Relaxed surfaces of SrPdAs (P63/mmc)

Miller indices refer to the conventional cell with roughly a = 4.3 Å, c = 8.8 Å. A slab's termination, or an adsorbate's site, needn't be the most stable one. Unless it was free, the lattice is the bulk crystal's, which may come from another functional.

A (0001) slab (4 As, 4 Pd and 4 Sr atoms), relaxed in RPBE:
12
Lattice="4.3567 0 0 0 7.5461 0 0 0 24.5447" pbc="T T F"
Sr 0 7.535 8.148
As 2.178 1.282 9.944
Pd 0 2.539 10.002
As 0 5.018 10.027
Pd 2.178 6.253 9.961
Sr 2.178 3.759 12.245
Sr 0 0.015 12.3
Pd 2.178 1.234 14.543
As 2.178 6.301 14.518
As 0 2.491 14.601
Pd 0 5.066 14.584
Sr 2.178 3.784 16.397

A (0001) slab with H added as an adsorbate (8 As, 1 H, 8 Pd and 8 Sr atoms), relaxed in RPBE with the first 14 atoms held:
25
Lattice="4.3567 7.5461 0 -4.3567 7.5461 0 0 0 24.5447" pbc="T T F"
Sr 0 7.535 6.898
Sr 0 15.082 6.898
Pd -2.178 6.253 8.711
Pd 2.178 6.253 8.711
As -2.178 8.829 8.694
As 2.178 8.829 8.694
Pd 0 2.539 8.752
As 0 5.018 8.777
Pd 0 10.086 8.752
As 0 12.564 8.777
Sr -2.178 11.305 10.995
Sr 2.178 11.305 10.995
Sr 0 0.015 11.05
Sr 0 7.561 11.05
As 0 2.5 13.163
Pd 0.001 5.082 13.17
As -2.189 6.278 13.206
As 2.19 6.277 13.205
Pd -2.126 8.786 13.339
Pd 2.127 8.786 13.339
Pd 0.001 12.632 13.5
As 0 10.087 13.673
Sr -1.919 3.816 15.354
Sr 1.92 3.816 15.353
H 0.004 3.877 16.797

A (0001) slab with H added as an adsorbate (8 As, 1 H, 8 Pd and 8 Sr atoms), relaxed in RPBE with the first 14 atoms held:
25
Lattice="4.3567 7.5461 0 -4.3567 7.5461 0 0 0 24.5447" pbc="T T F"
Sr 0 7.535 6.898
Sr 0 15.082 6.898
Pd -2.178 6.253 8.711
Pd 2.178 6.253 8.711
As -2.178 8.829 8.694
As 2.178 8.829 8.694
Pd 0 2.539 8.752
As 0 5.018 8.777
Pd 0 10.086 8.752
As 0 12.564 8.777
Sr -2.178 11.305 10.995
Sr 2.178 11.305 10.995
Sr 0 0.015 11.05
Sr 0 7.561 11.05
As -2.265 6.357 13.226
As 2.265 6.357 13.226
As 0 2.314 13.253
Pd -2.07 8.773 13.374
Pd 2.07 8.773 13.374
Pd 0 12.632 13.381
As 0 10.123 13.474
Pd 0 6.379 14.286
Sr -1.955 3.901 15.095
Sr 1.955 3.901 15.095
H 0 5.423 15.749

A (0001) slab with H added as an adsorbate (8 As, 1 H, 8 Pd and 8 Sr atoms), relaxed in RPBE with the first 14 atoms held:
25
Lattice="4.3567 7.5461 0 -4.3567 7.5461 0 0 0 24.5447" pbc="T T F"
Sr 0 7.535 6.898
Sr 0 15.082 6.898
Pd -2.178 6.253 8.711
Pd 2.178 6.253 8.711
As -2.178 8.829 8.694
As 2.178 8.829 8.694
Pd 0 2.539 8.752
As 0 5.018 8.777
Pd 0 10.086 8.752
As 0 12.564 8.777
Sr -2.178 11.305 10.995
Sr 2.178 11.305 10.995
Sr 0 0.015 11.05
Sr 0 7.561 11.05
As -2.177 6.297 13.114
As 2.182 6.276 13.216
Pd -0.009 5.05 13.286
Pd -2.18 8.772 13.302
Pd 0.013 12.593 13.286
As 0.004 2.501 13.373
Pd 2.178 8.818 13.411
As -0.005 10.046 13.374
H 2.169 7.301 14.507
Sr -2.178 3.889 15.126
Sr -2.179 11.302 15.15
